Relaxed crystal structures

Rb2CuPd2S4 (Fmmm), relaxed in r2SCAN+rVV10:
{"group": "Fmmm", "cell": {"a": 6.268, "b": 10.13, "c": 13.569}, "sites": [["Rb", "8i", 0, 0, 0.3368], ["Cu", "4a", 0, 0, 0], ["Pd", "8e", 0.25, 0.25, 0], ["S", "16m", 0, 0.1696, 0.1143]]}

Rb2Mn3S4 (Ibam), relaxed in r2SCAN+rVV10:
{"group": "Ibam", "cell": {"a": 5.724, "b": 11.17, "c": 13.526}, "sites": [["Rb", "8j", 0.7331, 0.1203, 0], ["Mn", "4a", 0, 0, 0.25], ["Mn", "8g", 0, 0.2626, 0.25], ["S", "16k", 0.2268, 0.1325, 0.1485]]}

Rb2Mn3Te4 (Ibam), relaxed in r2SCAN+rVV10:
{"group": "Ibam", "cell": {"a": 6.299, "b": 12.513, "c": 14.977}, "sites": [["Rb", "8j", 0.7407, 0.1246, 0], ["Mn", "4a", 0, 0, 0.25], ["Mn", "8g", 0, 0.2547, 0.25], ["Te", "16k", 0.2393, 0.1279, 0.1432]]}

Rb3TlRe4Te10 (R3), relaxed in r2SCAN+rVV10:
{"group": "R3", "cell": {"a": 15.065, "c": 29.39}, "sites": [["Tl", "9b", 0.1635, 0.9598, 0.1837], ["Rb", "9b", 0.9238, 0.1464, 0.3118], ["Rb", "9b", 0.8406, 0.0573, 0.8153], ["Rb", "9b", 0.0851, 0.8596, 0.6869], ["Re", "9b", 0.1032, 0.1004, 0.0377], ["Re", "9b", 0.8965, 0.8995, 0.9637], ["Re", "9b", 0.9011, 0.8948, 0.5366], ["Re", "9b", 0.0992, 0.1049, 0.4629], ["Te", "9b", 0.2112, 0.2046, 0.9631], ["Te", "9b", 0.7889, 0.7956, 0.0385], ["Te", "9b", 0.7985, 0.7861, 0.4618], ["Te", "9b", 0.2004, 0.213, 0.5385], ["Te", "9b", 0.2406, 0.2336, 0.1038], ["Te", "9b", 0.7535, 0.767, 0.8983], ["Te", "9b", 0.7677, 0.7349, 0.5949], ["Te", "9b", 0.2356, 0.2531, 0.4009], ["Te", "3a", 0, 0, 0.1134], ["Te", "3a", 0, 0, 0.8878], ["Te", "3a", 0, 0, 0.6126], ["Te", "3a", 0, 0, 0.387], ["Te", "3a", 0, 0, 0.2422], ["Te", "3a", 0, 0, 0.7502]]}

Rb3TlRe4Se10 (R3), relaxed in r2SCAN+rVV10:
{"group": "R3", "cell": {"a": 14.057, "c": 27.964}, "sites": [["Tl", "9b", 0.1562, 0.9526, 0.1838], ["Rb", "9b", 0.9309, 0.1509, 0.3157], ["Rb", "9b", 0.8433, 0.06, 0.8172], ["Rb", "9b", 0.0744, 0.8536, 0.6847], ["Re", "9b", 0.1079, 0.1075, 0.0388], ["Re", "9b", 0.8918, 0.8925, 0.9624], ["Re", "9b", 0.8932, 0.8911, 0.5381], ["Re", "9b", 0.1071, 0.1087, 0.4619], ["Se", "9b", 0.209, 0.2073, 0.9634], ["Se", "9b", 0.7912, 0.7927, 0.0379], ["Se", "9b", 0.7936, 0.7897, 0.4629], ["Se", "9b", 0.206, 0.2093, 0.5376], ["Se", "9b", 0.2459, 0.2412, 0.1015], ["Se", "9b", 0.7485, 0.7591, 0.9006], ["Se", "9b", 0.7584, 0.7383, 0.5961], ["Se", "9b", 0.244, 0.254, 0.4023], ["Se", "3a", 0, 0, 0.1111], ["Se", "3a", 0, 0, 0.89], ["Se", "3a", 0, 0, 0.6107], ["Se", "3a", 0, 0, 0.3894], ["Se", "3a", 0, 0, 0.2426], ["Se", "3a", 0, 0, 0.7505]]}

CsRb2TlRe4Te10 (R3), relaxed in r2SCAN+rVV10:
{"group": "R3", "cell": {"a": 15.185, "c": 29.519}, "sites": [["Tl", "9b", 0.162, 0.9564, 0.1847], ["Rb", "9b", 0.9367, 0.1558, 0.3135], ["Cs", "9b", 0.8367, 0.0531, 0.8158], ["Rb", "9b", 0.077, 0.8504, 0.6851], ["Re", "9b", 0.1016, 0.1003, 0.0374], ["Re", "9b", 0.8975, 0.8995, 0.9638], ["Re", "9b", 0.9001, 0.8974, 0.5365], ["Re", "9b", 0.1003, 0.1025, 0.4631], ["Te", "9b", 0.2083, 0.2042, 0.963], ["Te", "9b", 0.7919, 0.7955, 0.0383], ["Te", "9b", 0.7963, 0.7906, 0.4623], ["Te", "9b", 0.2029, 0.2075, 0.5383], ["Te", "9b", 0.2362, 0.2336, 0.1029], ["Te", "9b", 0.7513, 0.7672, 0.9001], ["Te", "9b", 0.7671, 0.7416, 0.5958], ["Te", "9b", 0.237, 0.2444, 0.4], ["Te", "3a", 0, 0, 0.1131], ["Te", "3a", 0, 0, 0.8889], ["Te", "3a", 0, 0, 0.6124], ["Te", "3a", 0, 0, 0.3875], ["Te", "3a", 0, 0, 0.2422], ["Te", "3a", 0, 0, 0.7449]]}

CsRb2TlRe4Te8Se2 (R3), relaxed in r2SCAN+rVV10:
{"group": "R3", "cell": {"a": 14.951, "c": 29.196}, "sites": [["Tl", "9b", 0.1616, 0.947, 0.1831], ["Rb", "9b", 0.9682, 0.1853, 0.3106], ["Cs", "9b", 0.8353, 0.0601, 0.8181], ["Rb", "9b", 0.0624, 0.8361, 0.685], ["Re", "9b", 0.1009, 0.1031, 0.0352], ["Re", "9b", 0.8981, 0.8945, 0.9609], ["Re", "9b", 0.8932, 0.9007, 0.5408], ["Re", "9b", 0.1048, 0.0996, 0.4663], ["Te", "9b", 0.2058, 0.213, 0.9599], ["Te", "9b", 0.7929, 0.7891, 0.037], ["Te", "9b", 0.7863, 0.7945, 0.466], ["Te", "9b", 0.2177, 0.2001, 0.5414], ["Te", "9b", 0.2328, 0.2337, 0.103], ["Se", "9b", 0.757, 0.7549, 0.9047], ["Se", "9b", 0.7543, 0.7677, 0.5992], ["Te", "9b", 0.2373, 0.2278, 0.3979], ["Te", "3a", 0, 0, 0.1122], ["Te", "3a", 0, 0, 0.8855], ["Te", "3a", 0, 0, 0.6173], ["Te", "3a", 0, 0, 0.3893], ["Te", "3a", 0, 0, 0.2411], ["Te", "3a", 0, 0, 0.7473]]}

Cs3Rb6Tl3Re12Te29Se (R3), relaxed in r2SCAN+rVV10:
{"group": "R3", "cell": {"a": 15.055, "c": 29.666}, "sites": [["Tl", "9b", 0.1603, 0.9557, 0.1845], ["Rb", "9b", 0.9326, 0.1512, 0.3131], ["Cs", "9b", 0.8548, 0.0666, 0.81], ["Rb", "9b", 0.0832, 0.8633, 0.6879], ["Re", "9b", 0.1038, 0.0999, 0.0382], ["Re", "9b", 0.8955, 0.8999, 0.965], ["Re", "9b", 0.9006, 0.8953, 0.536], ["Re", "9b", 0.0999, 0.1045, 0.4628], ["Te", "9b", 0.2127, 0.2033, 0.9642], ["Te", "9b", 0.788, 0.7965, 0.0391], ["Te", "9b", 0.7972, 0.7867, 0.4622], ["Te", "9b", 0.2019, 0.2123, 0.5374], ["Te", "9b", 0.2431, 0.2334, 0.1029], ["Te", "9b", 0.7487, 0.7683, 0.901], ["Te", "9b", 0.7687, 0.7374, 0.5951], ["Te", "9b", 0.2362, 0.2471, 0.3995], ["Te", "3a", 0, 0, 0.1133], ["Te", "3a", 0, 0, 0.8905], ["Te", "3a", 0, 0, 0.6113], ["Te", "3a", 0, 0, 0.3877], ["Te", "3a", 0, 0, 0.2422], ["Se", "3a", 0, 0, 0.7431]]}
